Relaxed structures: Fm-3m Au(110) on Pm-3m BaZrO3(110)

2 cells of Au(110) on 1 of BaZrO3(110), with [001] along [001]; the film is strained by +2.0% and +2.0% in the plane and −2.4% along its normal. The learned potential PET-MAD placed the film on the substrate, for up to three pairs of terminations. DFT then relaxed up to 6 Å on each side of the interface, with the rest of the substrate held and the rest of the film rigid, and the same atoms of each slab alone.

The interface (Au16Ba7O21Zr7), relaxed in r2SCAN+rVV10:
51
Lattice="4.1947 0 0 0 5.9322 0 0 0 44.8" pbc="T T F"
O 2.1 4.788 6.631
Ba 0.002 0.053 7.626
O 0.003 2.798 7.573
Zr 2.099 3.191 7.698
O 2.098 1.334 9.02
O 2.096 4.259 9.345
Zr 2.097 0.036 10.629
O 0.001 5.914 10.628
Ba 0.001 2.973 10.675
O 2.097 1.483 12.127
O 2.097 4.449 12.127
Ba 0 0 13.61
O 0 2.966 13.61
Zr 2.097 2.966 13.61
O 2.097 1.483 15.093
O 2.097 4.449 15.093
O 0 0 16.576
Zr 2.097 0 16.576
Ba 0 2.966 16.576
O 2.097 1.483 18.059
O 2.097 4.449 18.059
Ba 0 0 19.543
O 0 2.966 19.543
Zr 2.097 2.966 19.543
O 2.097 1.483 21.026
O 2.097 4.449 21.026
O 0 0.007 22.511
Zr 2.097 0.016 22.522
Ba 0 2.972 22.471
O 2.098 4.242 23.783
O 2.098 1.337 24.142
O 0.001 2.866 25.442
Zr 2.098 3.101 25.4
Ba 0.001 0.12 25.605
O 2.098 4.823 26.406
Au 2.106 1.789 28.364
Au 2.108 4.727 28.512
Au 0.01 0.334 29.653
Au 0.01 3.217 29.68
Au 2.109 1.766 31.194
Au 2.11 4.736 31.184
Au 0.013 0.291 32.553
Au 0.013 3.252 32.561
Au 2.11 1.776 34.016
Au 2.11 4.742 34.016
Au 0.013 0.292 35.375
Au 0.013 3.259 35.375
Au 2.111 1.772 36.968
Au 2.111 4.738 36.968
Au 0.016 0.289 38.139
Au 0.016 3.255 38.139

The strained slab of Fm-3m Au(110) alone (Au16), relaxed in r2SCAN+rVV10:
16
Lattice="4.1947 0 0 0 5.9322 0 0 0 23.04" pbc="T T F"
Au 2.213 1.905 6.696
Au 2.203 4.885 6.676
Au 0.095 3.375 7.831
Au 0.101 0.394 7.865
Au 2.129 1.764 9.449
Au 2.156 4.727 9.435
Au 0.032 0.273 10.78
Au 0.031 3.245 10.774
Au 2.116 1.786 12.253
Au 2.116 4.752 12.253
Au 0.018 0.302 13.612
Au 0.018 3.268 13.612
Au 2.117 1.782 15.205
Au 2.117 4.748 15.205
Au 0.022 0.299 16.376
Au 0.022 3.265 16.376
